Relaxed structures from a DFT study of Ta on Hf's site in free-standing monolayer 1T-HfS2

They can include metastable forms and reference structures, such as a clean host or a free molecule. Learned potentials proposed many of the starting structures, and made any amorphous part.

A slab (Hf35S72Ta, charge -2, net moment 3 μB), relaxed in r2SCAN+rVV10:
108
Lattice="21.7999 0 0 -10.8999 18.8793 0 0 0 19" pbc="T T F"
S 1.773 1.024 8.028
S 20.027 1.025 8.03
S -7.286 16.792 8.046
S 7.287 16.793 8.047
S 10.901 16.831 8.026
S 5.429 1.042 8.057
S 9.077 1.046 8.062
S 12.724 1.046 8.064
S 16.372 1.043 8.06
S 0 4.172 8.052
S 3.616 4.18 8.059
S 7.258 4.19 8.06
S 10.901 4.193 8.064
S 14.543 4.19 8.063
S 18.183 4.18 8.063
S -1.811 7.33 8.067
S 1.81 7.331 8.066
S 5.444 7.337 8.064
S 9.082 7.343 8.064
S 12.72 7.343 8.066
S 16.356 7.337 8.068
S -3.632 10.488 8.065
S 0 10.483 8.069
S 3.632 10.488 8.064
S 7.268 10.495 8.064
S 10.901 10.497 8.061
S 14.533 10.494 8.065
S -5.456 13.644 8.063
S -1.819 13.635 8.066
S 1.82 13.636 8.067
S 5.456 13.646 8.062
S 9.089 13.656 8.058
S 12.712 13.656 8.058
S -3.646 16.781 8.061
S 0 16.78 8.061
S 3.646 16.782 8.062
Hf 3.546 -0.002 9.499
Hf 7.224 0 9.497
Hf 10.9 -0.001 9.498
Hf 14.576 -0.001 9.5
Hf 18.254 0 9.5
Hf -1.775 3.071 9.504
Hf 1.772 3.068 9.502
Hf 5.411 3.124 9.484
Hf 9.07 3.136 9.494
Hf 12.729 3.136 9.496
Hf 16.386 3.125 9.489
Hf 0.001 6.248 9.517
Hf -3.612 6.257 9.505
Hf 3.612 6.256 9.501
Hf 7.251 6.286 9.494
Hf 10.9 6.293 9.496
Hf 14.548 6.287 9.498
Hf -5.45 9.44 9.502
Hf -1.818 9.423 9.508
Hf 1.819 9.423 9.507
Hf 5.451 9.44 9.499
Hf 9.081 9.456 9.495
Hf 12.719 9.457 9.497
Hf -7.287 12.623 9.501
Hf -3.648 12.592 9.505
Hf 0 12.586 9.504
Hf 3.649 12.592 9.505
Hf 7.289 12.624 9.499
Hf 10.899 12.63 9.485
Hf -1.83 15.742 9.503
Hf 1.83 15.742 9.503
Hf -9.127 15.806 9.5
Hf -5.487 15.754 9.511
Hf 5.488 15.754 9.513
Hf 9.128 15.81 9.499
Ta -10.899 18.876 9.501
S 7.254 2.097 10.935
S 10.899 2.098 10.936
S 14.545 2.097 10.938
S -1.811 5.222 10.945
S 1.813 5.222 10.943
S 5.445 5.232 10.936
S 9.08 5.242 10.932
S 12.719 5.242 10.934
S 16.355 5.233 10.94
S -3.633 8.384 10.939
S 0.001 8.381 10.942
S 3.634 8.384 10.936
S 7.268 8.39 10.936
S 10.899 8.394 10.933
S 14.533 8.391 10.939
S -5.455 11.542 10.936
S -1.818 11.537 10.936
S 1.819 11.537 10.936
S 5.456 11.541 10.935
S 9.09 11.548 10.936
S 12.71 11.548 10.937
S -7.282 14.699 10.941
S -3.641 14.689 10.938
S 0 14.686 10.934
S 3.642 14.689 10.938
S 7.283 14.699 10.94
S -5.471 17.836 10.939
S -1.823 17.832 10.933
S 1.822 17.832 10.934
S 5.471 17.836 10.941
S 0 2.047 10.974
S 3.615 2.085 10.951
S 18.186 2.085 10.954
S 10.9 14.705 10.952
S -9.125 17.854 10.973
S 9.126 17.854 10.974

A slab (Hf35S72Ta, charge -2, net moment 1 μB), relaxed in r2SCAN+rVV10:
108
Lattice="21.7999 0 0 -10.8999 18.8793 0 0 0 19" pbc="T T F"
S 1.768 1.023 8.036
S 20.031 1.022 8.031
S 0.001 4.173 8.045
S -7.288 16.793 8.049
S 7.287 16.791 8.046
S 10.899 16.835 8.038
S 5.428 1.043 8.06
S 9.077 1.047 8.066
S 12.723 1.047 8.066
S 16.371 1.043 8.058
S 3.619 4.181 8.059
S 7.259 4.19 8.061
S 10.9 4.194 8.068
S 14.542 4.19 8.061
S 18.181 4.18 8.058
S -1.812 7.332 8.061
S 1.812 7.332 8.062
S 5.446 7.337 8.065
S 9.083 7.342 8.068
S 12.718 7.342 8.068
S 16.354 7.337 8.065
S -3.634 10.489 8.062
S 0 10.485 8.066
S 3.633 10.488 8.062
S 7.269 10.494 8.065
S 10.9 10.497 8.062
S 14.531 10.495 8.066
S -5.457 13.645 8.063
S -1.82 13.637 8.066
S 1.82 13.637 8.066
S 5.456 13.644 8.063
S 9.089 13.654 8.059
S 12.71 13.656 8.061
S -3.646 16.782 8.063
S 0 16.781 8.062
S 3.644 16.782 8.062
Ta 0 -0.001 9.5
Hf 3.555 -0.001 9.502
Hf 7.227 0 9.501
Hf 10.9 -0.001 9.501
Hf 14.572 0 9.501
Hf 18.244 0 9.497
Hf -1.78 3.081 9.496
Hf 1.781 3.086 9.499
Hf 5.416 3.126 9.491
Hf 9.071 3.137 9.498
Hf 12.728 3.136 9.498
Hf 16.382 3.127 9.49
Hf -3.614 6.26 9.5
Hf -0.001 6.255 9.507
Hf 3.615 6.262 9.5
Hf 7.253 6.286 9.498
Hf 10.9 6.292 9.501
Hf 14.547 6.287 9.498
Hf -5.45 9.44 9.501
Hf -1.819 9.425 9.504
Hf 1.818 9.425 9.504
Hf 5.45 9.439 9.501
Hf 9.082 9.453 9.499
Hf 12.718 9.454 9.498
Hf -7.285 12.619 9.501
Hf -3.647 12.592 9.505
Hf -0.001 12.586 9.503
Hf 3.646 12.592 9.504
Hf 7.284 12.617 9.501
Hf 10.9 12.624 9.493
Hf -1.829 15.742 9.505
Hf 1.828 15.742 9.505
Hf -9.121 15.796 9.503
Hf -5.484 15.753 9.511
Hf 5.482 15.752 9.509
Hf 9.117 15.793 9.5
S 7.254 2.096 10.939
S 10.9 2.097 10.941
S 14.546 2.096 10.939
S -1.811 5.223 10.939
S 1.811 5.224 10.94
S 5.442 5.234 10.938
S 9.079 5.241 10.937
S 12.72 5.241 10.937
S 16.358 5.233 10.938
S -3.632 8.384 10.936
S 0 8.38 10.94
S 3.631 8.384 10.936
S 7.266 8.39 10.941
S 10.9 8.394 10.937
S 14.534 8.39 10.941
S -5.455 11.542 10.937
S -1.818 11.536 10.935
S 1.818 11.536 10.935
S 5.455 11.542 10.937
S 9.087 11.547 10.939
S 12.712 11.547 10.94
S -7.282 14.698 10.943
S -3.642 14.689 10.941
S 0 14.685 10.936
S 3.642 14.689 10.941
S 7.281 14.698 10.941
S -5.472 17.836 10.942
S -1.824 17.832 10.937
S 1.824 17.832 10.937
S 5.472 17.836 10.94
S 0.001 2.043 10.961
S 3.612 2.087 10.952
S 18.189 2.085 10.95
S 10.899 14.706 10.954
S -9.13 17.856 10.969
S 9.131 17.855 10.964

A slab (Hf35S72Ta, charge -2, net moment 3 μB), relaxed in HSE06:
108
Lattice="21.8967 0 0 -10.9484 18.9631 0 0 0 19" pbc="T T F"
S 1.79 1.033 8.016
S 20.109 1.034 8.018
S 7.323 16.871 8.047
S 10.949 16.897 8.013
S 5.452 1.049 8.067
S 16.445 1.05 8.064
S 9.116 1.054 8.074
S 12.779 1.055 8.073
S 0 4.187 8.051
S 3.634 4.198 8.067
S 7.291 4.21 8.075
S 10.948 4.215 8.082
S 14.605 4.211 8.075
S 18.263 4.199 8.067
S -1.818 7.36 8.067
S 1.818 7.36 8.066
S 5.47 7.369 8.074
S 9.123 7.375 8.082
S 12.774 7.376 8.083
S 16.426 7.37 8.077
S -3.651 10.535 8.066
S -0.001 10.529 8.062
S 3.651 10.534 8.062
S 7.302 10.541 8.073
S 10.949 10.544 8.075
S 14.595 10.542 8.076
S -5.484 13.709 8.067
S -1.831 13.699 8.062
S 1.829 13.699 8.06
S 5.484 13.709 8.062
S 9.131 13.718 8.064
S 12.768 13.718 8.066
S -7.323 16.87 8.05
S -3.666 16.859 8.066
S -0.001 16.859 8.062
S 3.665 16.859 8.062
Hf 3.53 0 9.502
Hf 7.246 0.001 9.501
Hf 10.948 0.001 9.5
Hf 14.65 0.001 9.498
Hf 18.367 0.001 9.498
Hf -1.765 3.058 9.502
Hf 1.765 3.057 9.502
Hf 5.427 3.134 9.489
Hf 16.468 3.135 9.487
Hf 9.108 3.15 9.504
Hf 12.788 3.15 9.504
Hf -3.624 6.277 9.503
Hf 0 6.268 9.515
Hf 3.624 6.276 9.502
Hf 7.282 6.314 9.504
Hf 10.948 6.322 9.513
Hf 14.614 6.315 9.506
Hf -5.475 9.483 9.504
Hf -1.827 9.464 9.501
Hf 1.827 9.464 9.499
Hf 5.475 9.483 9.5
Hf 9.122 9.501 9.503
Hf 12.775 9.502 9.506
Hf 0 12.643 9.49
Hf -7.325 12.689 9.503
Hf -3.667 12.651 9.5
Hf 3.667 12.651 9.496
Hf 7.326 12.689 9.498
Hf 10.948 12.697 9.488
Hf -5.521 15.83 9.513
Hf -1.84 15.814 9.498
Hf 1.84 15.814 9.496
Hf 5.52 15.83 9.509
Hf -9.184 15.906 9.501
Hf 9.184 15.907 9.499
Ta -10.946 18.957 9.499
S 7.282 2.106 10.937
S 10.948 2.105 10.939
S 14.615 2.105 10.935
S -1.818 5.245 10.937
S 1.819 5.245 10.936
S 5.465 5.255 10.937
S 9.118 5.265 10.941
S 12.778 5.265 10.942
S 16.432 5.254 10.938
S -3.646 8.422 10.931
S 0.001 8.42 10.929
S 3.647 8.423 10.928
S 7.297 8.43 10.939
S 10.947 8.435 10.941
S 14.599 8.43 10.941
S -5.478 11.596 10.93
S -1.824 11.59 10.922
S 1.826 11.59 10.92
S 5.478 11.596 10.926
S 9.13 11.605 10.935
S 12.766 11.605 10.937
S -7.315 14.767 10.936
S -3.657 14.755 10.929
S 0.001 14.751 10.92
S 3.658 14.755 10.925
S 7.315 14.767 10.932
S -5.497 17.917 10.935
S -1.832 17.911 10.928
S 1.832 17.911 10.926
S 5.497 17.916 10.932
S 0 2.064 10.983
S 3.625 2.094 10.952
S 18.271 2.093 10.95
S 10.948 14.778 10.951
S -9.16 17.931 10.987
S 9.159 17.931 10.984

A slab (Hf35S72Ta, charge -2, net moment 1 μB), relaxed in HSE06:
108
Lattice="21.8967 0 0 -10.9484 18.9631 0 0 0 19" pbc="T T F"
S 1.78 1.035 8.028
S 20.115 1.032 8.021
S 0.001 4.192 8.046
S 7.322 16.867 8.048
S 10.946 16.902 8.034
S 5.451 1.046 8.067
S 16.445 1.046 8.063
S 9.116 1.051 8.072
S 12.78 1.051 8.071
S 3.635 4.201 8.064
S 7.291 4.209 8.066
S 10.949 4.212 8.072
S 14.607 4.209 8.064
S 18.263 4.201 8.062
S -1.819 7.364 8.067
S 1.819 7.364 8.068
S 5.47 7.371 8.07
S 9.123 7.375 8.073
S 12.775 7.375 8.073
S 16.428 7.371 8.07
S -3.65 10.537 8.065
S -0.001 10.532 8.068
S 3.649 10.536 8.064
S 7.301 10.541 8.07
S 10.949 10.544 8.066
S 14.596 10.542 8.071
S -5.482 13.709 8.07
S -1.829 13.699 8.069
S 1.828 13.699 8.068
S 5.481 13.707 8.068
S 9.128 13.715 8.065
S 12.768 13.718 8.067
S -7.324 16.869 8.052
S -3.665 16.857 8.07
S -0.001 16.856 8.066
S 3.663 16.856 8.067
Ta -0.001 0 9.5
Hf 3.539 0.001 9.502
Hf 7.249 0.001 9.501
Hf 10.948 0 9.501
Hf 14.647 0 9.5
Hf 18.357 0 9.497
Hf -1.775 3.075 9.495
Hf 1.78 3.083 9.498
Hf 5.433 3.136 9.487
Hf 16.466 3.136 9.484
Hf 9.11 3.151 9.497
Hf 12.788 3.15 9.497
Hf -3.626 6.282 9.5
Hf -0.001 6.275 9.513
Hf 3.628 6.285 9.501
Hf 7.284 6.314 9.499
Hf 10.949 6.32 9.501
Hf 14.614 6.314 9.498
Hf -5.474 9.482 9.501
Hf -1.826 9.466 9.504
Hf 1.826 9.467 9.503
Hf 5.474 9.482 9.5
Hf 9.123 9.497 9.498
Hf 12.775 9.498 9.498
Hf 0 12.643 9.5
Hf 3.664 12.65 9.502
Hf -7.322 12.682 9.501
Hf -3.665 12.65 9.504
Hf 7.32 12.678 9.5
Hf 10.949 12.688 9.488
Hf -5.517 15.829 9.518
Hf -1.839 15.814 9.505
Hf 1.838 15.813 9.504
Hf 5.515 15.828 9.514
Hf -9.175 15.889 9.506
Hf 9.169 15.882 9.502
S 7.285 2.108 10.934
S 10.949 2.108 10.936
S 14.614 2.107 10.932
S 18.272 2.094 10.949
S -1.82 5.246 10.934
S 1.82 5.248 10.936
S 5.467 5.257 10.933
S 9.12 5.265 10.933
S 12.778 5.265 10.933
S 16.431 5.255 10.932
S -3.648 8.422 10.931
S 0 8.42 10.935
S 3.648 8.423 10.931
S 7.299 8.428 10.937
S 10.949 8.432 10.934
S 14.598 8.427 10.936
S -5.48 11.593 10.931
S -1.826 11.589 10.929
S 1.826 11.589 10.928
S 5.479 11.594 10.931
S 9.129 11.6 10.933
S 12.767 11.6 10.934
S -7.316 14.763 10.939
S -3.659 14.755 10.937
S 0 14.751 10.93
S 3.658 14.755 10.936
S 7.314 14.762 10.937
S -5.497 17.918 10.937
S -1.832 17.913 10.931
S 1.832 17.913 10.93
S 5.498 17.918 10.934
S 0.003 2.059 10.965
S 3.626 2.097 10.953
S 10.947 14.771 10.955
S -9.167 17.93 10.979
S 9.168 17.928 10.973

A slab (Hf35S72Ta, charge +1), relaxed in rev-vdW-DF2:
108
Lattice="21.7761 0 0 -10.888 18.8586 0 0 0 19" pbc="T T F"
S -1.816 7.325 8.042
S 1.819 7.32 8.043
S -3.635 10.471 8.042
S -0.003 10.472 8.033
S 3.637 10.476 8.041
S -5.459 13.623 8.044
S -1.817 13.625 8.033
S 1.82 13.621 8.033
S 5.452 13.624 8.042
S -3.636 16.77 8.043
S -0.003 16.772 8.043
S 3.638 16.775 8.044
S 1.745 1.002 8.074
S 5.419 1.05 8.057
S 12.71 1.049 8.058
S 20.036 1.011 8.074
S 9.07 1.055 8.058
S 16.348 1.05 8.055
S -0.004 4.167 8.052
S 3.622 4.174 8.056
S 7.253 4.184 8.068
S 10.885 4.193 8.07
S 14.525 4.19 8.068
S 18.158 4.168 8.058
S 5.442 7.326 8.056
S 9.077 7.336 8.069
S 12.703 7.331 8.07
S 16.327 7.327 8.056
S 7.268 10.477 8.056
S 10.885 10.485 8.069
S 14.512 10.483 8.057
S 9.088 13.642 8.058
S 12.691 13.634 8.056
S -7.278 16.779 8.052
S 7.282 16.771 8.052
S 10.883 16.846 8.073
Hf 3.648 0 9.512
Hf 7.267 0 9.493
Hf 10.888 0 9.504
Hf 14.509 0 9.51
Hf 18.129 0 9.49
Hf 5.448 3.146 9.522
Hf 9.075 3.146 9.524
Hf 12.701 3.146 9.508
Hf 16.327 3.146 9.521
Hf -1.823 3.158 9.514
Hf 1.822 3.158 9.495
Hf -3.634 6.293 9.492
Hf 0 6.292 9.484
Hf 3.633 6.293 9.508
Hf 7.261 6.287 9.508
Hf 10.888 6.286 9.524
Hf 14.514 6.287 9.523
Hf -5.444 9.429 9.502
Hf -1.814 9.432 9.49
Hf 1.813 9.432 9.477
Hf 5.444 9.429 9.499
Hf 9.074 9.427 9.524
Hf 12.701 9.427 9.509
Hf -7.255 12.565 9.509
Hf -3.627 12.572 9.477
Hf 0 12.573 9.477
Hf 3.627 12.572 9.489
Hf 7.255 12.565 9.491
Hf 10.888 12.567 9.522
Hf -9.063 15.699 9.493
Hf -5.439 15.713 9.483
Hf -1.813 15.713 9.49
Hf 1.813 15.713 9.478
Hf 5.439 15.713 9.483
Hf 9.063 15.7 9.515
Ta -10.886 18.855 9.5
S 0.004 2.011 10.93
S -1.805 5.226 10.948
S 1.802 5.219 10.947
S -3.623 8.376 10.943
S 0.002 8.376 10.933
S 3.621 8.382 10.944
S -5.439 11.533 10.945
S -1.815 11.528 10.93
S 1.812 11.524 10.93
S 5.445 11.533 10.942
S -7.269 14.69 10.947
S -3.636 14.668 10.933
S 0.003 14.666 10.93
S 3.633 14.673 10.933
S 7.264 14.683 10.949
S -9.149 17.849 10.932
S -5.461 17.809 10.948
S -1.823 17.808 10.945
S 1.819 17.803 10.946
S 5.469 17.81 10.946
S 9.143 17.858 10.93
S 3.606 2.087 10.953
S 7.25 2.084 10.959
S 10.891 2.089 10.959
S 14.523 2.09 10.96
S 18.165 2.079 10.953
S 5.436 5.238 10.959
S 9.067 5.239 10.967
S 12.705 5.234 10.967
S 16.346 5.238 10.959
S 7.25 8.383 10.957
S 10.891 8.386 10.967
S 14.522 8.388 10.958
S 9.067 11.538 10.959
S 12.705 11.532 10.96
S 10.893 14.692 10.954

A slab (Hf35S72Ta, net moment 1 μB), relaxed in rev-vdW-DF2:
108
Lattice="21.7761 0 0 -10.888 18.8586 0 0 0 19" pbc="T T F"
S 0.001 4.168 8.035
S 18.16 4.174 8.05
S -1.814 7.324 8.046
S 1.815 7.323 8.047
S -3.633 10.476 8.047
S 0 10.474 8.043
S 3.634 10.475 8.045
S -1.818 13.622 8.045
S 1.818 13.622 8.044
S 5.454 13.625 8.048
S -7.276 16.773 8.038
S 0 16.767 8.047
S 3.639 16.768 8.048
S 7.279 16.773 8.037
S 1.748 1.007 8.059
S 5.423 1.046 8.053
S 12.708 1.05 8.054
S 16.353 1.044 8.05
S 20.03 1.007 8.06
S 9.066 1.05 8.056
S 3.617 4.173 8.053
S 7.25 4.187 8.061
S 10.887 4.192 8.063
S 14.525 4.186 8.059
S 5.443 7.328 8.055
S 9.073 7.335 8.065
S 12.701 7.335 8.063
S 16.333 7.328 8.054
S 7.264 10.481 8.057
S 10.887 10.487 8.063
S 14.511 10.482 8.056
S -5.453 13.625 8.051
S 9.082 13.639 8.055
S 12.694 13.639 8.055
S -3.638 16.768 8.05
S 10.889 16.841 8.059
Hf 3.62 0.001 9.499
Hf 7.254 0 9.502
Hf 10.889 0 9.501
Hf 14.524 0.001 9.5
Hf 18.158 0 9.499
Hf -1.808 3.133 9.499
Hf 1.807 3.132 9.499
Hf 5.431 3.136 9.509
Hf 9.07 3.142 9.509
Hf 12.705 3.142 9.507
Hf 16.344 3.137 9.505
Hf -3.626 6.28 9.498
Hf 0 6.274 9.49
Hf 3.626 6.28 9.5
Hf 7.255 6.284 9.51
Hf 10.887 6.287 9.512
Hf 14.519 6.285 9.507
Hf -5.444 9.429 9.501
Hf -1.815 9.426 9.492
Hf 1.815 9.426 9.492
Hf 5.444 9.429 9.502
Hf 9.073 9.432 9.511
Hf 12.702 9.433 9.511
Hf -7.261 12.577 9.503
Hf -3.631 12.575 9.495
Hf 0.001 12.572 9.492
Hf 3.632 12.574 9.493
Hf 7.262 12.578 9.502
Hf 10.887 12.585 9.511
Hf -9.079 15.722 9.501
Hf -5.456 15.723 9.494
Hf -1.817 15.716 9.495
Hf 1.818 15.717 9.493
Hf 5.455 15.722 9.492
Hf 9.079 15.727 9.501
Ta -10.886 18.856 9.5
S -0.001 2.018 10.94
S -1.806 5.219 10.945
S 1.806 5.218 10.946
S -3.624 8.376 10.946
S 0 8.371 10.94
S 3.624 8.377 10.946
S -5.446 11.531 10.948
S -1.814 11.523 10.94
S 1.815 11.524 10.939
S 5.445 11.532 10.947
S -3.638 14.673 10.943
S 0.001 14.667 10.94
S 3.639 14.673 10.941
S 7.272 14.686 10.948
S -5.466 17.814 10.95
S -1.821 17.809 10.948
S 1.821 17.809 10.947
S 5.465 17.813 10.947
S -9.143 17.852 10.94
S 9.14 17.851 10.941
S 3.61 2.084 10.963
S 7.249 2.091 10.954
S 10.889 2.092 10.955
S 14.527 2.09 10.951
S 18.165 2.085 10.961
S 5.433 5.233 10.954
S 9.07 5.237 10.96
S 12.707 5.236 10.958
S 16.342 5.233 10.951
S 7.254 8.384 10.958
S 10.888 8.385 10.96
S 14.521 8.383 10.956
S 9.072 11.536 10.956
S 12.702 11.535 10.956
S -7.272 14.685 10.95
S 10.888 14.691 10.965

A slab (Hf35S72Ta, charge -1, net moment 2 μB), relaxed in rev-vdW-DF2:
108
Lattice="21.7761 0 0 -10.888 18.8586 0 0 0 19" pbc="T T F"
S 1.761 1.016 8.049
S 5.422 1.042 8.042
S 20.025 1.008 8.039
S -0.005 4.17 8.033
S 3.614 4.174 8.042
S 18.162 4.174 8.049
S 1.813 7.326 8.046
S -3.631 10.476 8.049
S 0.003 10.475 8.049
S -1.815 13.624 8.049
S 12.695 13.642 8.049
S -7.279 16.769 8.033
S -3.638 16.765 8.046
S 0.002 16.765 8.05
S 7.282 16.776 8.042
S 10.886 16.838 8.039
S 9.068 1.047 8.051
S 12.71 1.046 8.052
S 16.354 1.045 8.056
S 7.249 4.185 8.051
S 10.888 4.189 8.054
S 14.527 4.186 8.054
S -1.813 7.325 8.05
S 5.441 7.33 8.051
S 9.072 7.335 8.055
S 12.702 7.333 8.057
S 16.335 7.328 8.052
S 3.632 10.478 8.05
S 7.261 10.485 8.053
S 10.889 10.488 8.055
S 14.513 10.483 8.053
S -5.45 13.626 8.051
S 1.821 13.624 8.052
S 5.454 13.63 8.051
S 9.082 13.639 8.056
S 3.643 16.766 8.05
Ta 0 0 9.5
Hf 7.236 0.004 9.497
Hf 10.888 0 9.5
Hf 18.189 0.006 9.507
Hf -1.801 3.117 9.499
Hf 1.787 3.11 9.493
Hf 5.414 3.126 9.495
Hf 9.06 3.136 9.497
Hf 12.705 3.134 9.5
Hf 16.347 3.129 9.502
Hf -3.621 6.272 9.5
Hf 0.004 6.265 9.498
Hf 3.622 6.265 9.497
Hf 7.246 6.279 9.497
Hf 10.883 6.283 9.503
Hf 14.52 6.281 9.502
Hf -5.444 9.429 9.5
Hf -1.811 9.424 9.497
Hf 1.821 9.422 9.501
Hf 5.444 9.43 9.501
Hf 9.067 9.436 9.5
Hf 12.699 9.435 9.503
Hf -7.266 12.586 9.5
Hf -3.632 12.578 9.497
Hf 0.005 12.575 9.498
Hf 3.642 12.579 9.504
Hf 7.267 12.594 9.504
Hf 10.883 12.594 9.503
Hf -9.087 15.739 9.5
Hf -5.46 15.731 9.498
Hf -1.818 15.725 9.5
Hf 1.827 15.723 9.504
Hf 5.473 15.732 9.506
Hf 9.1 15.749 9.506
Hf -7.301 18.852 9.494
Hf 3.652 18.855 9.503
S 1.806 5.218 10.945
S 9.067 5.235 10.949
S 16.338 5.232 10.949
S -3.626 8.376 10.947
S -0.001 8.371 10.946
S 3.627 8.374 10.949
S -5.447 11.531 10.947
S -1.814 11.525 10.943
S 1.816 11.524 10.946
S 12.701 11.533 10.95
S -3.639 14.672 10.946
S 0 14.67 10.946
S 3.639 14.673 10.95
S -5.466 17.814 10.945
S -1.822 17.813 10.948
S 1.82 17.811 10.95
S 0.002 2.02 10.96
S 3.606 2.082 10.958
S 7.246 2.092 10.95
S 10.886 2.094 10.951
S 14.526 2.093 10.954
S 18.167 2.09 10.967
S -1.808 5.216 10.951
S 5.434 5.229 10.951
S 12.703 5.235 10.951
S 7.256 8.38 10.951
S 10.885 8.384 10.952
S 14.519 8.382 10.951
S 5.447 11.529 10.95
S 9.076 11.533 10.955
S -7.275 14.685 10.951
S 7.275 14.685 10.959
S 10.893 14.688 10.967
S 5.467 17.817 10.959
S 9.127 17.842 10.951
S -9.138 17.85 10.961

A slab (Hf35S72Ta, charge -2, net moment 3 μB), relaxed in rev-vdW-DF2:
108
Lattice="21.7761 0 0 -10.888 18.8586 0 0 0 19" pbc="T T F"
S 1.761 1.018 8.026
S 5.421 1.043 8.042
S 9.067 1.046 8.048
S 12.71 1.047 8.05
S 16.355 1.044 8.046
S 20.015 1.019 8.028
S 0 4.168 8.039
S 3.612 4.176 8.045
S 7.249 4.186 8.047
S 18.163 4.176 8.048
S 7.26 10.484 8.049
S 10.889 10.488 8.049
S -5.451 13.629 8.048
S 5.451 13.63 8.048
S 9.08 13.642 8.043
S 12.697 13.643 8.044
S -7.279 16.776 8.034
S -3.641 16.765 8.046
S 0 16.764 8.049
S 3.641 16.766 8.048
S 7.279 16.776 8.035
S 10.889 16.825 8.024
S 10.889 4.191 8.051
S 14.528 4.186 8.051
S -1.811 7.324 8.053
S 1.809 7.324 8.051
S 5.438 7.33 8.05
S 9.073 7.335 8.051
S 12.705 7.335 8.053
S 16.338 7.329 8.053
S -3.629 10.477 8.053
S 0 10.472 8.055
S 3.628 10.477 8.052
S 14.516 10.484 8.051
S -1.818 13.622 8.053
S 1.818 13.623 8.053
Hf 3.567 -0.001 9.499
Hf 7.224 0.001 9.497
Hf 10.888 0.001 9.498
Hf 14.552 0.001 9.5
Hf 18.209 0.001 9.5
Hf -1.785 3.09 9.504
Hf 1.782 3.088 9.502
Hf 5.411 3.125 9.491
Hf 9.061 3.135 9.493
Hf 12.713 3.135 9.495
Hf 16.362 3.126 9.496
Hf 0 6.249 9.511
Hf -3.612 6.258 9.504
Hf 3.612 6.257 9.501
Hf 7.245 6.281 9.493
Hf 10.888 6.287 9.499
Hf 14.531 6.282 9.497
Hf -5.444 9.431 9.502
Hf -1.816 9.415 9.509
Hf 1.816 9.415 9.508
Hf 5.444 9.43 9.499
Hf 9.071 9.445 9.494
Hf 12.705 9.446 9.496
Hf -7.276 12.604 9.501
Hf -3.643 12.579 9.506
Hf 0 12.573 9.501
Hf 3.643 12.578 9.506
Hf 7.277 12.605 9.499
Hf 10.887 12.611 9.492
Hf -5.476 15.735 9.505
Hf -1.827 15.725 9.504
Hf 1.826 15.725 9.504
Hf 5.476 15.734 9.506
Hf -9.105 15.769 9.5
Hf 9.105 15.772 9.499
Ta -10.887 18.856 9.501
S 7.247 2.094 10.949
S 10.887 2.096 10.948
S 9.069 5.237 10.946
S 12.706 5.237 10.948
S 7.259 8.382 10.948
S 10.887 8.387 10.947
S -1.816 11.526 10.95
S 1.816 11.526 10.949
S 5.45 11.53 10.949
S -3.639 14.675 10.95
S 0 14.67 10.947
S -1.821 17.814 10.947
S 1.821 17.814 10.949
S 0 2.034 10.976
S 3.611 2.084 10.964
S 14.528 2.094 10.953
S 18.167 2.083 10.967
S -1.808 5.217 10.96
S 1.809 5.217 10.958
S 5.438 5.229 10.951
S 16.338 5.23 10.955
S -3.628 8.376 10.953
S 0 8.372 10.954
S 3.629 8.375 10.951
S 14.517 8.383 10.951
S -5.449 11.531 10.951
S 9.078 11.536 10.951
S 12.698 11.536 10.952
S -7.274 14.686 10.956
S 3.639 14.674 10.95
S 7.275 14.685 10.955
S 10.888 14.691 10.965
S -9.125 17.841 10.974
S -5.466 17.817 10.954
S 5.466 17.817 10.956
S 9.126 17.841 10.975
